Relaxed point defects in Y2WO6 (P2/c)

Each is one defect in a periodic cell, named by the atoms that it adds and removes. Nearby atoms may have rearranged, and its site needn't be the most stable one. Unless it was free, the lattice is the bulk crystal's, which may come from another functional.

O in place of one W atom (O49W7Y16, charge +1, atomic moments summing to 0.8 μB), loosely relaxed in r2SCAN:
72
Lattice="7.6214 -5.3386 0.0008 7.6214 5.3386 0.0008 -2.8371 0 11.0033" pbc="T T T"
O 6.445 -3.468 0.523
O 6.478 1.784 0.567
O 10.077 0.157 0.72
O 2.529 0.068 0.768
Y 5.112 -1.667 0.89
Y 5.138 3.603 0.862
O 10.652 2.838 1.133
O 10.574 -2.466 1.182
W 9.026 -1.25 1.21
O 7.223 4.482 1.165
O 7.234 -0.849 1.318
W 9.01 3.977 1.251
O 8.66 -2.975 2.446
O 12.343 -0.247 2.481
O 8.579 2.545 2.511
Y 6.782 -4.493 2.57
O 4.816 -0.233 2.578
Y 6.894 0.939 2.802
Y 3.1 1.192 2.815
Y 10.713 1.283 2.769
O 1.401 -0.286 2.918
O 5.215 -2.782 3.032
O 9.063 -0.257 2.952
O 5.259 2.567 2.978
O 8.01 -3.154 3.777
O 6.574 4.594 4.212
W 4.844 -1.364 4.299
O 3.189 2.865 4.302
W 4.826 3.991 4.255
O 3.114 -2.491 4.369
O 6.586 -0.778 4.382
Y 8.639 3.688 4.622
O 3.66 0.042 4.797
O 11.33 0.097 4.755
Y 8.869 -1.438 4.853
O 7.355 1.863 4.967
O 5.048 -1.996 6.041
O 5.024 3.477 6.017
O 0.849 -0.025 6.367
O 8.857 0.154 6.364
Y 3.593 1.704 6.373
Y 11.145 1.673 6.358
O 6.229 -4.849 6.612
O 9.355 -2.587 6.613
O 9.201 2.657 6.613
O 5.781 0.779 6.706
W 7.508 1.391 6.775
O -0.147 0.761 7.038
O 3.345 0.206 8.021
O 11.087 0.19 8.03
O 7.135 2.787 8.01
Y 5.425 -0.932 8.2
O 7.187 -2.375 8.302
Y 1.721 -1.274 8.307
Y 9.291 -1.275 8.286
Y 5.416 4.309 8.332
O 3.793 -2.599 8.471
O 7.569 0.256 8.45
O -0.073 0.095 8.635
O 3.816 2.73 8.551
O 5.179 -4.556 9.811
W 3.419 -4.021 9.756
O 5.166 0.745 9.772
W 3.413 1.298 9.796
O 1.74 -2.88 9.866
O 1.749 2.441 9.946
Y 7.268 1.689 10.116
Y 7.254 -3.656 10.213
O 9.946 -0.117 10.245
O 2.319 -0.156 10.261
O 5.971 3.485 10.444
O 5.927 -1.803 10.455

O in place of one W atom (O49W7Y16, charge -1, atomic moments summing to 0.8 μB), loosely relaxed in r2SCAN:
72
Lattice="7.6214 -5.3386 0.0008 7.6214 5.3386 0.0008 -2.8371 0 11.0033" pbc="T T T"
O 6.431 -3.479 0.543
O 6.523 1.838 0.544
O 2.516 0.069 0.804
O 10.07 0.105 0.78
Y 5.148 3.638 0.849
Y 5.125 -1.666 0.865
O 10.648 -2.479 1.153
O 10.674 2.838 1.153
W 9.008 3.996 1.245
O 7.24 4.557 1.207
W 8.981 -1.347 1.284
O 7.219 -0.786 1.295
O 12.398 -0.211 2.471
O 8.586 2.57 2.52
O 8.562 -2.776 2.562
O 4.793 -0.215 2.553
Y 6.894 -4.421 2.688
Y 6.92 0.955 2.778
Y 10.715 1.242 2.758
Y 3.089 1.26 2.759
O 5.253 -2.754 3.015
O 1.395 -0.213 2.974
O 9.038 -0.229 3.022
O 5.254 2.563 2.952
W 4.828 4.005 4.24
O 6.595 4.522 4.158
W 4.823 -1.329 4.267
O 6.588 -0.789 4.317
O 3.184 2.898 4.285
O 3.154 -2.474 4.35
Y 8.655 3.667 4.605
Y 8.697 -1.7 4.745
O 11.401 0.144 4.733
O 3.68 0.098 4.763
O 7.376 -3.653 4.918
O 7.351 1.854 4.963
O 5.032 -1.889 6.04
O 5.077 3.473 5.986
O 0.65 -0.122 6.238
O 7.346 -4.277 6.252
O 8.783 0.011 6.257
Y 3.638 -3.639 6.359
Y 3.696 1.717 6.369
O 6 -4.699 6.53
O 9.443 -2.625 6.571
O 9.224 2.613 6.612
O 5.832 0.726 6.717
W 7.564 1.339 6.752
O 3.328 0.237 7.996
O 11.116 0.219 8.002
O 7.148 2.715 8.02
Y 9.369 -1.285 8.223
Y 5.435 -0.958 8.243
O 7.243 -2.332 8.28
Y 1.582 -1.176 8.3
Y 5.589 4.395 8.301
O 3.84 -2.598 8.48
O 7.665 0.24 8.465
O 3.9 2.741 8.531
O -0.116 -0.058 8.873
O 5.17 -4.548 9.846
W 3.428 -4.008 9.757
O 5.215 0.735 9.753
W 3.464 1.324 9.772
O 1.755 -2.845 9.856
O 1.803 2.455 9.896
Y 7.31 -3.713 10.137
O 9.946 -0.109 10.217
Y 7.307 1.646 10.151
O 2.399 -0.137 10.261
O 5.896 -1.864 10.519
O 5.939 3.429 10.505

O in place of one W atom (O49W7Y16, charge -3, atomic moments summing to 0.9 μB), loosely relaxed in r2SCAN:
72
Lattice="7.6214 -5.3386 0.0008 7.6214 5.3386 0.0008 -2.8371 0 11.0033" pbc="T T T"
O 6.419 -3.529 0.524
O 6.514 1.846 0.607
Y 5.166 -1.678 0.819
O 2.461 0.094 0.779
O 10.089 0.099 0.772
Y 5.138 3.644 0.854
O 10.658 -2.477 1.143
O 10.69 2.861 1.13
O 7.228 4.556 1.233
W 8.989 -1.35 1.294
O 7.23 -0.763 1.319
W 8.999 4 1.257
O 4.831 -0.229 2.45
O 12.408 -0.196 2.485
O 8.619 2.584 2.521
O 8.549 -2.781 2.567
Y 6.876 -4.434 2.689
Y 3.128 1.241 2.689
Y 6.932 0.986 2.777
Y 10.721 1.265 2.754
O 5.258 -2.762 2.963
O 1.399 -0.192 2.992
O 9.052 -0.202 3.029
O 5.29 2.594 2.972
W 4.873 -1.333 4.233
O 3.169 2.912 4.192
O 3.162 -2.436 4.347
O 6.629 -0.798 4.261
W 4.802 3.986 4.289
O 6.582 4.581 4.273
O 3.906 0.191 4.612
Y 8.714 -1.696 4.725
Y 1.079 -1.566 4.746
O 11.366 0.143 4.744
O 7.126 -3.51 4.986
O 7.324 1.896 4.964
O 5.032 -1.864 6.012
O 4.985 3.434 6.009
O 7.089 -4.079 6.245
O 1.728 -0.182 6.208
O 8.629 -0.071 6.242
Y 3.619 -3.611 6.359
Y 3.462 1.433 6.409
O 5.849 -4.573 6.525
O 9.487 -2.573 6.517
O 5.768 0.709 6.728
W 7.492 1.323 6.733
O 9.194 2.454 6.677
O 11.046 0.198 7.985
O 7.08 2.724 7.988
Y 9.224 -1.346 8.227
Y 1.617 -1.14 8.191
O 3.471 0.161 8.198
O 7.212 -2.348 8.339
Y 5.58 -1.003 8.33
Y 5.531 4.358 8.29
O 3.871 -2.634 8.46
O 7.653 0.295 8.48
O 3.881 2.695 8.568
O -0.147 -0.083 8.731
W 3.404 -4.041 9.717
O 5.147 -4.596 9.813
O 1.778 -2.854 9.822
W 3.49 1.307 9.818
O 5.259 0.739 9.876
O 1.818 2.445 9.926
Y 7.309 -3.705 10.003
Y 7.314 1.684 10.143
O 9.914 -0.134 10.206
O 2.312 -0.091 10.301
O 5.913 3.434 10.517
O 5.819 -1.925 10.602

O in place of one W atom (O49W7Y16, charge -5, atomic moments summing to 0.9 μB), loosely relaxed in r2SCAN:
72
Lattice="7.6214 -5.3386 0.0008 7.6214 5.3386 0.0008 -2.8371 0 11.0033" pbc="T T T"
O 6.436 -3.48 0.514
O 6.492 1.886 0.639
O 2.424 0.13 0.737
Y 5.162 -1.666 0.85
O 10.114 0.149 0.776
Y 5.114 3.684 0.853
O 10.67 -2.433 1.052
O 10.713 2.888 1.129
O 7.231 4.587 1.248
W 8.963 -1.284 1.254
O 7.198 -0.693 1.296
W 8.988 3.995 1.25
O 8.563 -2.8 2.303
O 12.285 -0.175 2.445
O 8.587 2.476 2.356
O 4.764 -0.223 2.459
Y 3.063 1.288 2.645
Y 6.843 -4.354 2.713
Y 6.908 1.012 2.81
Y 10.625 1.312 2.789
O 1.564 -0.371 2.949
O 5.194 2.558 2.932
O 5.212 -2.75 3.001
O 9.002 -0.243 3.023
O 10.656 -2.303 4.032
O 6.449 4.526 4.094
W 4.766 -1.277 4.237
O 6.564 -0.795 4.246
W 4.676 4.006 4.216
O 3.102 -2.332 4.374
O 7.908 -3.968 4.518
O 3.871 0.297 4.62
Y 8.553 -1.93 4.713
O 11.373 0.241 4.755
Y 0.887 -0.988 4.921
O 7.358 2.047 4.969
O 4.878 3.404 5.908
O 5.016 -1.811 6.015
O 8.541 -0.072 6.198
Y 3.625 -3.555 6.372
O 1.945 -0.093 6.444
O 9.595 -2.475 6.51
O -0.862 -0.217 6.538
Y 3.523 1.458 6.498
O 5.87 -4.548 6.665
O 5.797 0.768 6.726
W 7.534 1.387 6.68
O 9.211 2.497 6.742
O 10.969 0.257 7.998
O 7.091 2.73 8.023
Y 9.219 -1.314 8.217
O 7.229 -2.358 8.289
Y 1.691 -1.132 8.317
Y 5.655 -0.943 8.333
O 3.571 0.16 8.299
Y 5.572 4.374 8.316
O 3.886 -2.595 8.477
O 7.666 0.306 8.502
O 3.923 2.721 8.594
O -0.076 -0.121 8.927
W 3.416 -4.012 9.715
O 5.158 -4.558 9.798
O 1.794 -2.833 9.856
O 5.3 0.803 9.938
W 3.528 1.342 9.861
O 1.84 2.458 9.898
Y 7.308 -3.645 10.019
Y 7.338 1.714 10.145
O 9.937 -0.111 10.23
O 2.358 -0.068 10.361
O 5.812 -1.82 10.533
O 5.916 3.444 10.491

Y in place of one O atom (O47W8Y17, charge +1), loosely relaxed in r2SCAN:
72
Lattice="7.6214 -5.3386 0.0008 7.6214 5.3386 0.0008 -2.8371 0 11.0033" pbc="T T T"
Y 8.09 -4.004 0.397
O 6.068 -3.431 0.477
O 6.547 1.85 0.545
O 2.419 0.225 0.672
O 10.128 0.154 0.718
Y 5.059 -1.536 0.829
Y 5.25 3.764 0.893
O 7.277 -0.824 1.137
O 10.759 -2.417 1.196
O 10.653 2.863 1.176
W 9.049 -1.293 1.252
W 9.022 3.916 1.327
O 7.238 4.806 1.349
O 8.476 -2.954 2.394
O 4.834 -0.165 2.538
O 8.501 2.524 2.536
O 12.409 -0.209 2.598
Y 3.136 1.254 2.737
Y 6.909 0.913 2.754
Y 10.717 1.245 2.76
O 5.18 -2.724 3.004
O 1.568 -0.35 2.977
O 9.039 -0.252 2.988
O 5.28 2.595 2.996
Y 6.72 -4.351 3.06
W 4.837 -1.336 4.298
O 6.601 -0.806 4.284
O 3.161 2.811 4.348
W 4.808 3.952 4.279
O 3.149 -2.518 4.399
O 6.578 4.53 4.375
Y 8.727 -1.673 4.651
O 3.706 0.073 4.739
Y 8.685 3.621 4.666
O 11.31 0.05 4.762
O 7.339 -3.427 5.006
O 7.332 1.806 4.96
O 5.049 -1.905 6.045
O 5.005 3.412 6.051
O 8.741 -0.095 6.24
Y 3.673 -3.699 6.326
O 1.069 -0.09 6.267
Y 3.694 1.583 6.369
O 9.285 -2.865 6.627
O 9.204 2.477 6.643
O 5.782 -4.568 6.733
O 5.796 0.667 6.708
W 7.523 1.282 6.726
W 7.553 -4.018 6.757
O 7.262 -2.615 8.038
O 7.108 2.699 7.965
O 3.426 0.156 8.091
O 11.106 0.157 8.11
Y 5.53 4.291 8.141
Y 1.664 -1.215 8.195
Y 9.294 -1.226 8.171
Y 5.524 -1.074 8.297
O 3.752 -2.614 8.421
O 7.585 0.176 8.438
O -0.13 0.148 8.51
O 3.994 2.648 8.453
W 10.628 1.364 9.562
O 5.248 0.65 9.816
W 3.56 1.345 9.762
O 1.575 -2.591 9.889
O 2.035 2.709 9.87
Y 0.253 1.645 10.066
Y 7.273 1.663 10.13
O 9.632 -0.056 10.186
O 2.151 0.134 10.218
O 6.08 -2.137 10.421
O 5.89 3.574 10.505

Y in place of one O atom (O47W8Y17, charge +3), loosely relaxed in r2SCAN:
72
Lattice="7.6214 -5.3386 0.0008 7.6214 5.3386 0.0008 -2.8371 0 11.0033" pbc="T T T"
Y 8.053 -4.086 0.223
O 6.086 -3.474 0.488
O 6.56 1.836 0.541
O 2.394 0.216 0.72
O 10.071 0.173 0.728
Y 5.119 -1.547 0.837
Y 5.291 3.755 0.885
O 7.323 -0.796 1.117
O 10.792 -2.376 1.184
W 9.089 -1.286 1.241
O 10.66 2.911 1.208
O 7.298 4.795 1.319
W 9.069 3.919 1.38
O 8.509 -2.957 2.257
O 4.832 -0.168 2.529
O 8.526 2.518 2.513
O 12.434 -0.202 2.574
Y 3.15 1.275 2.749
Y 6.878 0.919 2.758
Y 10.75 1.243 2.781
Y 6.727 -4.345 3.036
O 5.183 -2.733 3.006
O 1.577 -0.361 2.994
O 9.098 -0.351 2.962
O 5.276 2.594 2.993
W 4.833 -1.332 4.295
O 6.604 -0.809 4.266
W 4.815 3.961 4.274
O 3.144 -2.513 4.391
O 3.154 2.826 4.356
O 6.582 4.545 4.359
Y 8.72 -1.662 4.703
O 3.7 0.075 4.735
O 11.322 0.064 4.744
Y 8.68 3.628 4.705
O 7.347 -3.427 5.008
O 7.346 1.807 4.952
O 5.049 -1.901 6.04
O 5.014 3.422 6.039
O 8.741 -0.087 6.249
Y 3.653 -3.688 6.323
O 1.02 -0.089 6.308
Y 3.695 1.592 6.367
O 5.78 -4.549 6.717
O 9.252 -2.887 6.651
O 5.79 0.679 6.693
W 7.519 1.289 6.723
O 9.196 2.487 6.659
W 7.532 -4.005 6.767
O 7.1 2.711 7.971
O 7.249 -2.626 8.086
O 3.409 0.157 8.091
O 11.068 0.158 8.095
Y 5.515 4.285 8.11
Y 1.642 -1.209 8.225
Y 9.263 -1.229 8.18
Y 5.498 -1.05 8.245
O 7.565 0.186 8.434
O 3.751 -2.623 8.453
O -0.16 0.178 8.531
O 4.017 2.64 8.46
W 10.567 1.349 9.542
O 5.249 0.622 9.809
W 3.571 1.334 9.756
O 1.559 -2.592 9.924
O 2.053 2.697 9.862
Y 0.308 1.633 10.122
Y 7.234 1.693 10.092
O 9.597 -0.071 10.197
O 2.141 0.133 10.234
O 6.056 -2.165 10.503
O 5.892 3.583 10.557

Y in place of one O atom (O47W8Y17, charge +5), loosely relaxed in r2SCAN:
72
Lattice="7.6214 -5.3386 0.0008 7.6214 5.3386 0.0008 -2.8371 0 11.0033" pbc="T T T"
O 6.163 -3.401 0.095
O 6.655 1.75 0.494
O 9.998 0.077 0.638
Y 5.108 -1.576 0.829
O 2.265 0.311 0.757
Y 5.369 3.664 0.942
O 7.27 -0.882 1.09
O 10.823 -2.37 1.158
W 9.02 -1.416 1.206
O 10.57 2.925 1.208
O 7.288 4.901 1.43
W 9.053 3.993 1.505
O 8.614 -2.826 2.484
O 4.818 -0.187 2.497
O 12.45 -0.211 2.557
O 8.418 2.609 2.57
Y 6.913 0.843 2.712
Y 10.734 1.186 2.737
Y 3.163 1.318 2.742
O 5.211 -2.737 2.926
O 9.022 -0.267 2.908
Y 6.821 -4.279 3.04
O 5.319 2.573 2.99
O 1.589 -0.302 3.072
W 4.836 3.974 4.21
O 3.129 -2.522 4.313
W 4.831 -1.343 4.255
O 6.582 -0.8 4.289
O 3.21 2.821 4.362
O 6.585 4.596 4.364
Y 8.799 -1.618 4.65
O 11.263 0.017 4.724
O 3.729 0.077 4.718
Y 8.678 3.675 4.745
O 7.345 -3.312 5.038
O 7.325 1.832 5.024
O 4.971 -1.886 6.035
O 5.08 3.346 5.973
Y 11.251 1.653 6.246
Y 3.771 1.544 6.348
O 0.863 -0.068 6.368
O 8.711 -0.126 6.362
O 9.326 -2.933 6.641
O 5.754 -4.439 6.681
W 7.613 1.321 6.716
O 9.219 2.553 6.69
W 7.499 -3.887 6.771
O 6.02 0.512 7.026
Y 5.521 4.266 7.877
O 11.111 0.262 8.032
O 7.074 2.715 7.999
O 7.299 -2.477 8.087
O 3.345 0.124 8.059
Y 9.526 -1.356 8.174
Y 5.317 -1.25 8.288
Y 1.476 -1.096 8.262
O 4.003 2.632 8.443
O 3.568 -2.667 8.535
O -0.357 0.268 8.621
O 8.477 0.627 8.806
W 10.135 1.398 9.444
O 5.212 0.502 9.712
W 3.526 1.279 9.726
O 1.323 -2.547 9.941
O 2.062 2.655 9.913
O 10.481 -0.254 10.243
O 2.096 0.112 10.233
Y 0.24 1.712 10.21
Y 6.94 1.806 10.179
O 5.915 -2.441 10.567
O 5.76 3.729 10.633
Y 5.067 -4.649 10.705

Y in place of one O atom (O47W8Y17, charge -1), loosely relaxed in r2SCAN:
72
Lattice="7.6214 -5.3386 0.0008 7.6214 5.3386 0.0008 -2.8371 0 11.0033" pbc="T T T"
O 6.561 -3.546 0.592
O 6.453 1.922 0.58
Y 12.669 -1.624 0.841
O 10.249 0.029 0.855
Y 5.396 -1.764 0.994
O 10.603 -2.579 1.11
O 10.698 2.917 1.109
O 7.092 4.603 1.19
O 7.25 -0.663 1.327
W 8.801 3.928 1.306
W 9.004 -1.311 1.35
O 4.765 -0.22 2.523
O 12.421 -0.193 2.544
O 8.566 -2.755 2.559
O 8.642 2.473 2.647
Y 6.912 -4.408 2.768
Y 6.891 1.019 2.81
Y 3.066 1.246 2.761
Y 10.731 1.302 2.771
O 1.389 -0.229 2.939
O 5.283 -2.768 3.037
O 9.046 -0.206 3.03
O 5.187 2.589 2.967
W 4.818 4.013 4.24
W 4.821 -1.3 4.273
O 6.593 -0.745 4.289
O 6.597 4.537 4.269
O 3.192 -2.462 4.371
O 3.139 2.854 4.365
Y 8.702 3.658 4.639
Y 8.666 -1.668 4.681
O 3.682 0.128 4.738
O 11.329 0.115 4.73
O 7.365 -3.511 4.963
O 7.321 1.893 4.997
O 5.012 3.488 6.035
O 5.021 -1.817 6.06
Y 3.759 -3.705 6.346
O 1.127 -0.111 6.253
O 8.68 -0.082 6.269
Y 3.694 1.676 6.353
O 9.242 -2.854 6.644
O 9.295 2.468 6.562
O 5.825 -4.617 6.737
W 7.575 -4.029 6.742
O 5.786 0.827 6.775
W 7.564 1.349 6.763
O 7.127 -2.542 7.963
O 3.432 0.231 8.043
O 11.021 0.177 7.992
Y 1.909 -1.309 8.051
O 7.266 2.784 8.083
Y 9.328 -1.249 8.222
Y 5.47 -0.915 8.242
Y 5.384 4.322 8.19
O 3.844 -2.582 8.452
O 7.561 0.133 8.464
O 0.066 0.252 8.522
O 3.784 2.77 8.472
O 5.231 -4.584 9.705
W 3.442 -4.007 9.774
O 5.193 0.795 9.829
W 3.43 1.371 9.814
O 1.749 -2.712 9.938
O 1.714 2.521 9.869
Y 7.16 -3.376 10.052
O 9.795 -0.006 10.214
Y 7.337 1.405 10.18
Y 0.215 -1.006 10.334
O 2.275 -0.066 10.327
O 5.858 3.396 10.423
O 5.874 -1.709 10.503

Y in place of one O atom (O47W8Y17, charge +2, atomic moments summing to 1 μB), loosely relaxed in r2SCAN:
72
Lattice="7.6214 -5.3386 0.0008 7.6214 5.3386 0.0008 -2.8371 0 11.0033" pbc="T T T"
Y 8.067 -4.17 0.293
O 6.099 -3.439 0.463
O 6.574 1.852 0.544
O 10.056 0.146 0.711
O 2.462 0.266 0.706
Y 5.08 -1.543 0.83
Y 5.285 3.763 0.896
O 7.308 -0.801 1.112
O 10.783 -2.375 1.189
W 9.07 -1.309 1.23
O 10.68 2.842 1.168
W 9.06 3.913 1.364
O 7.215 4.821 1.355
O 8.504 -2.956 2.284
O 4.838 -0.171 2.537
O 12.399 -0.206 2.591
O 8.534 2.49 2.577
Y 3.141 1.259 2.731
Y 6.903 0.927 2.755
Y 10.713 1.258 2.773
Y 6.711 -4.358 3.046
O 5.182 -2.73 3.006
O 1.547 -0.342 2.99
O 9.081 -0.349 2.956
O 5.272 2.595 2.997
W 4.842 -1.328 4.289
O 6.612 -0.804 4.27
W 4.792 3.962 4.274
O 3.153 -2.505 4.398
O 3.145 2.815 4.353
O 6.563 4.543 4.37
Y 8.719 -1.669 4.686
O 3.708 0.079 4.735
Y 8.671 3.614 4.674
O 11.293 0.059 4.761
O 7.35 -3.428 5.01
O 7.328 1.799 4.967
O 5.06 -1.897 6.04
O 4.996 3.427 6.046
O 8.738 -0.099 6.249
Y 3.665 -3.682 6.32
O 1.032 -0.091 6.288
Y 3.702 1.59 6.365
O 9.201 2.478 6.649
O 5.789 -4.551 6.721
O 9.259 -2.887 6.653
O 5.793 0.676 6.713
W 7.525 1.286 6.734
W 7.544 -4.009 6.767
O 7.104 2.713 7.972
O 7.254 -2.616 8.076
O 3.426 0.159 8.081
O 11.085 0.162 8.097
Y 5.522 4.288 8.127
Y 1.663 -1.208 8.203
Y 9.28 -1.224 8.181
Y 5.508 -1.057 8.259
O 3.753 -2.616 8.432
O 7.578 0.187 8.446
O -0.13 0.179 8.513
O 4.008 2.649 8.455
W 10.595 1.363 9.546
O 5.256 0.634 9.805
W 3.57 1.34 9.762
O 1.571 -2.587 9.893
O 2.052 2.701 9.872
Y 0.281 1.643 10.119
Y 7.244 1.711 10.115
O 9.617 -0.053 10.191
O 2.159 0.134 10.222
O 6.03 -2.197 10.502
O 5.908 3.632 10.519

Y in place of one O atom (O47W8Y17, charge +4, atomic moments summing to 1 μB), loosely relaxed in r2SCAN:
72
Lattice="7.6214 -5.3386 0.0008 7.6214 5.3386 0.0008 -2.8371 0 11.0033" pbc="T T T"
O 6.164 -3.42 0.245
O 6.636 1.765 0.498
O 9.982 0.059 0.641
O 2.221 0.296 0.722
Y 5.094 -1.566 0.861
Y 5.306 3.644 0.926
O 10.791 -2.403 1.14
O 7.248 -0.859 1.107
W 8.986 -1.43 1.181
O 10.552 2.918 1.232
O 7.251 4.818 1.397
W 9.029 3.999 1.473
O 8.607 -2.804 2.484
O 4.804 -0.18 2.53
O 12.424 -0.217 2.551
O 8.426 2.61 2.583
Y 6.917 0.857 2.735
Y 3.136 1.312 2.736
Y 10.709 1.187 2.75
O 9.005 -0.252 2.914
Y 6.827 -4.277 2.965
O 5.213 -2.733 2.957
O 1.558 -0.287 3.049
O 5.305 2.564 2.987
W 4.842 3.973 4.194
O 3.135 -2.543 4.338
W 4.823 -1.353 4.285
O 6.571 -0.793 4.324
O 3.197 2.817 4.348
O 6.586 4.6 4.334
Y 8.812 -1.592 4.66
O 11.271 0.007 4.737
O 3.704 0.061 4.743
Y 8.689 3.673 4.732
O 7.4 -3.323 4.993
O 7.364 1.809 5.039
O 5.091 3.316 5.945
O 4.961 -1.913 6.058
O 0.92 -0.046 6.346
Y 3.734 1.561 6.347
Y 11.246 1.608 6.299
O 8.874 -0.072 6.353
O 5.797 -4.461 6.594
W 7.525 -3.879 6.741
O 9.329 -2.879 6.662
W 7.677 1.312 6.746
O 9.244 2.592 6.664
O 6.101 0.469 7.038
Y 5.577 4.259 7.827
O 3.358 0.144 8.049
O 7.113 2.716 7.983
O 7.269 -2.486 8.065
Y 9.595 -1.28 8.229
O 11.363 0.243 8.219
Y 5.318 -1.247 8.295
Y 1.507 -1.098 8.257
O 4.017 2.641 8.445
O 3.509 -2.607 8.507
O -0.325 0.267 8.569
O 8.483 0.663 8.74
W 10.145 1.482 9.521
O 5.211 0.506 9.722
W 3.522 1.289 9.73
O 2.026 2.621 9.878
O 1.303 -2.464 10.015
O 2.108 0.113 10.232
Y 0.176 1.703 10.182
Y 6.971 1.788 10.164
O 10.274 -0.253 10.312
O 5.874 -2.422 10.544
Y 4.913 -4.774 10.561
O 5.768 3.684 10.599

Y in place of one O atom (O47W8Y17, charge +6, atomic moments summing to 0.9 μB), loosely relaxed in r2SCAN:
72
Lattice="7.6214 -5.3386 0.0008 7.6214 5.3386 0.0008 -2.8371 0 11.0033" pbc="T T T"
O 6.104 -3.495 0.139
O 6.659 1.742 0.493
O 9.991 0.067 0.631
O 2.289 0.305 0.74
Y 5.087 -1.541 0.853
Y 5.383 3.629 0.994
O 7.255 -0.909 1.076
O 10.82 -2.367 1.161
W 9.014 -1.422 1.207
O 10.569 2.917 1.193
O 7.305 4.91 1.408
W 9.051 3.995 1.499
O 8.613 -2.831 2.486
O 4.819 -0.179 2.503
O 12.454 -0.215 2.559
O 8.416 2.612 2.559
Y 6.917 0.837 2.717
Y 10.732 1.176 2.726
Y 3.157 1.316 2.743
O 5.205 -2.726 2.918
O 9.009 -0.272 2.896
Y 6.81 -4.284 3.027
O 5.321 2.563 3.001
O 1.599 -0.309 3.059
W 4.839 3.968 4.219
O 3.126 -2.553 4.325
W 4.829 -1.356 4.269
O 6.572 -0.795 4.308
O 3.211 2.814 4.364
O 6.587 4.594 4.36
Y 8.793 -1.629 4.632
O 11.257 0.004 4.722
O 3.709 0.051 4.72
Y 8.691 3.688 4.739
O 7.302 -3.308 5.036
O 7.332 1.847 5.02
O 4.955 -1.909 6.045
O 5.087 3.336 5.975
Y 11.226 1.623 6.229
O 8.763 -0.093 6.344
Y 3.771 1.535 6.331
O 0.815 -0.067 6.365
O 9.31 -2.955 6.61
O 5.715 -4.452 6.702
W 7.625 1.331 6.701
O 9.229 2.567 6.715
W 7.456 -3.885 6.759
O 6.053 0.494 7.02
Y 5.536 4.237 7.887
O 7.089 2.697 8.007
O 7.303 -2.463 8.073
Y 9.488 -1.395 8.101
O 3.353 0.123 8.058
O 11.12 0.213 8.148
Y 5.326 -1.236 8.277
Y 1.46 -1.042 8.254
O 3.99 2.628 8.419
O 3.576 -2.67 8.545
O -0.381 0.292 8.639
O 8.517 0.617 8.834
W 10.118 1.461 9.422
O 5.216 0.514 9.704
W 3.539 1.297 9.72
O 1.332 -2.508 9.928
O 2.092 2.745 9.927
O 2.085 0.161 10.221
Y 0.272 1.749 10.214
Y 6.938 1.805 10.193
O 10.565 -0.184 10.32
O 5.903 -2.455 10.562
O 5.764 3.728 10.612
Y 5.128 -4.65 10.667

Y in place of one W atom (O48W7Y17, charge -3), loosely relaxed in r2SCAN:
72
Lattice="7.6214 -5.3386 0.0008 7.6214 5.3386 0.0008 -2.8371 0 11.0033" pbc="T T T"
O 6.419 -3.478 0.541
O 6.486 1.86 0.553
O 10.135 0.126 0.749
Y 5.134 -1.66 0.835
O 2.48 0.105 0.757
Y 5.147 3.675 0.862
O 10.701 -2.447 1.09
O 10.675 2.871 1.145
W 8.991 -1.304 1.224
O 7.223 -0.741 1.253
W 8.991 4.015 1.266
O 7.241 4.573 1.263
O 8.641 -2.763 2.38
O 4.815 -0.192 2.468
O 12.424 -0.191 2.525
O 8.603 2.574 2.509
Y 6.922 0.99 2.741
Y 3.123 1.26 2.689
Y 6.923 -4.327 2.776
Y 10.731 1.27 2.753
O 5.218 -2.723 2.95
O 1.453 -0.222 2.988
O 9.029 -0.18 2.956
O 5.288 2.603 2.97
O 6.602 -0.716 4.242
O 3.176 2.848 4.243
W 4.877 -1.328 4.252
W 4.826 3.999 4.271
O 6.587 4.578 4.319
O 3.183 -2.48 4.381
O 7.429 -3.382 4.626
Y 8.723 -1.679 4.619
O 3.802 0.124 4.671
O 11.276 0.065 4.718
Y 8.73 3.698 4.704
O 7.336 1.885 4.964
O 5.101 -1.88 6.013
O 4.992 3.37 5.987
O 1.428 -0.216 6.253
O 8.569 -0.135 6.262
Y 3.734 -3.712 6.385
Y 3.593 1.586 6.356
O 9.386 -2.654 6.564
Y 7.53 -4.024 6.674
O 5.77 0.743 6.735
W 7.525 1.32 6.734
O 9.208 2.397 6.678
O 5.533 -4.745 6.785
O 7.108 2.74 8.005
O 3.415 0.203 8.088
O 10.845 0.245 8.078
O 7.172 -2.438 8.233
Y 1.658 -1.24 8.215
Y 5.483 4.385 8.246
Y 9.212 -1.303 8.263
Y 5.538 -0.98 8.288
O 3.828 -2.586 8.505
O 7.605 0.263 8.506
O 3.838 2.728 8.519
O -0.078 0.033 8.649
W 3.371 -4.023 9.75
O 5.118 -4.587 9.812
O 5.21 0.756 9.819
W 3.444 1.317 9.768
O 1.728 -2.856 9.864
O 1.775 2.432 9.885
Y 7.264 -3.683 10.094
Y 7.278 1.697 10.145
O 2.337 -0.121 10.254
O 9.888 -0.117 10.295
O 5.867 -1.859 10.506
O 5.914 3.46 10.517
